Relaxed crystal structures

Sr2ScOsO6 (I4/m), relaxed in r2SCAN:
{"group": "I4/m", "cell": {"a": 5.63, "c": 8.053}, "sites": [["Sr", "4d", 0, 0.5, 0.25], ["Sc", "2a", 0, 0, 0], ["Os", "2b", 0, 0, 0.5], ["O", "4e", 0, 0, 0.2572], ["O", "8h", 0.2181, 0.297, 0]]}

Sr2ScRuO6 (I4/m), relaxed in r2SCAN:
{"group": "I4/m", "cell": {"a": 5.61, "c": 8.047}, "sites": [["Sr", "4d", 0, 0.5, 0.25], ["Sc", "2a", 0, 0, 0], ["Ru", "2b", 0, 0, 0.5], ["O", "4e", 0, 0, 0.2578], ["O", "8h", 0.2177, 0.2987, 0]]}

Sr2ZrReO6 (I4/m), relaxed in r2SCAN:
{"group": "I4/m", "cell": {"a": 5.698, "c": 8.167}, "sites": [["Sr", "4d", 0, 0.5, 0.25], ["Zr", "2a", 0, 0, 0], ["Re", "2b", 0, 0, 0.5], ["O", "4e", 0, 0, 0.2544], ["O", "8h", 0.2095, 0.299, 0]]}

Sr2TaMoO6 (I4/m), relaxed in r2SCAN:
{"group": "I4/m", "cell": {"a": 5.664, "c": 8.115}, "sites": [["Sr", "4d", 0, 0.5, 0.25], ["Ta", "2a", 0, 0, 0], ["Mo", "2b", 0, 0, 0.5], ["O", "4e", 0, 0, 0.2447], ["O", "8h", 0.2006, 0.287, 0]]}

Sr2NbMoO6 (I4/m), relaxed in r2SCAN+U:
{"group": "I4/m", "cell": {"a": 5.672, "c": 8.154}, "sites": [["Sr", "4d", 0, 0.5, 0.25], ["Nb", "2a", 0, 0, 0], ["Mo", "2b", 0, 0, 0.5], ["O", "4e", 0, 0, 0.2435], ["O", "8h", 0.1953, 0.2901, 0]]}
